Relaxed structures from a DFT study of the aqueous cleavage of the Al-N bond of Al(OH)2(H2O)-NHAl(OH)2(H2O) (a cluster model of AlN) by F⁻; 3 further explicit waters

They can include metastable forms and fragments. Learned potentials proposed many of the starting structures.

The reactants' complex (2 Al, 1 F, 15 H, 1 N and 9 O atoms, charge -1, singlet), relaxed in B3LYP-D4 in a continuum of water:
28
pbc="F F F"
O -2.166 0.603 -1.366
Al -1.537 -0.257 0.044
O -0.842 -1.829 -0.309
O -2.687 -0.433 1.371
N -0.213 0.94 0.745
Al 1.545 0.975 0.016
O 2.457 -0.204 0.935
O 1.48 0.444 -1.704
O 2.055 2.644 0.095
F 1.095 -1.817 -2.216
O -0.43 1.754 -3.028
O -1.024 -1.088 3.518
O 0.861 -2.266 1.797
H -2.887 0.188 -1.86
H -0.194 -1.886 -1.045
H 1.309 -0.667 -1.962
H -3.391 -1.088 1.272
H -0.133 0.738 1.749
H 3.35 -0.441 0.651
H -1.133 1.376 -2.425
H 2.908 2.887 -0.289
H 1.513 -1.563 1.558
H -0.421 2.706 -2.848
H 0.219 -2.22 1.044
H -0.303 -1.51 2.997
H -1.687 -0.852 2.827
H 0.852 0.975 -2.27
H -0.597 1.892 0.704

The products' complex (2 Al, 1 F, 15 H, 1 N and 9 O atoms, charge -1, singlet), relaxed in B3LYP-D4 in a continuum of water:
28
pbc="F F F"
O 0.483 -1.485 1.243
Al -0.867 -1.984 0.228
O -1.087 -3.713 0.115
O -2.4 -1.184 0.51
N -0.359 -1.259 -1.496
Al 1.293 1.983 -0.149
O 0.825 1.281 1.387
O 2.836 1.396 -0.779
O 0.052 1.594 -1.35
F 1.378 3.68 0.107
O -2.55 1.378 -0.467
O 2.847 -1.341 -0.255
O -1.623 2.307 2.058
H 0.603 -1.914 2.102
H -0.298 -4.271 0.129
H 3.64 1.743 -0.368
H -2.827 -1.273 1.373
H 0.505 -1.681 -1.851
H 0.707 0.305 1.392
H -0.194 -0.23 -1.462
H 0.179 1.914 -2.254
H -0.715 1.947 1.892
H -2.548 0.448 -0.134
H -2.09 2.08 1.225
H 2.888 -0.377 -0.461
H 2.042 -1.427 0.304
H -1.641 1.502 -0.831
H -1.077 -1.419 -2.209

An intermediate (2 Al, 1 F, 15 H, 1 N and 9 O atoms, charge -1, singlet), relaxed in B3LYP-D4 in a continuum of water:
28
pbc="F F F"
O -1.372 -1.303 0.824
Al -0.79 0.237 1.443
O -2.106 1.369 1.146
O -0.294 0.033 3.121
N 0.751 0.849 0.468
Al 1.839 -0.359 -0.524
O 1.919 -1.951 0.205
O 1.154 -0.31 -2.146
O -0.023 2.174 -2.642
F 3.436 0.255 -0.477
O 1.857 -1.745 2.977
O -2.514 1.373 -1.592
O -1.476 -1.202 -1.901
H -0.881 -2.093 1.086
H -1.982 2.282 1.441
H 0.011 0.816 3.599
H -2.25 0.442 -1.783
H 1.355 1.338 1.139
H 1.199 -2.564 0.005
H 1.618 -0.761 -2.865
H 0.446 1.581 -0.187
H 0.442 1.313 -2.543
H 1.913 -1.844 1.998
H 1.107 -1.119 3.102
H -2.419 1.435 -0.609
H -0.917 1.995 -2.274
H -1.471 -1.318 -0.917
H -0.552 -0.922 -2.093

A reactant or product on its own (1 Al, 1 F, 4 H and 3 O atoms, singlet), relaxed in B3LYP-D4 in a continuum of water:
9
pbc="F F F"
O 0.523 1.423 -1.051
Al -0.359 0.309 -0.062
O -0.341 0.421 1.665
O 0.497 -1.349 -0.267
F -1.905 0.118 -0.744
H 1.388 1.729 -0.747
H -0.82 1.141 2.095
H 0.226 -2.127 0.253
H 0.79 -1.664 -1.141
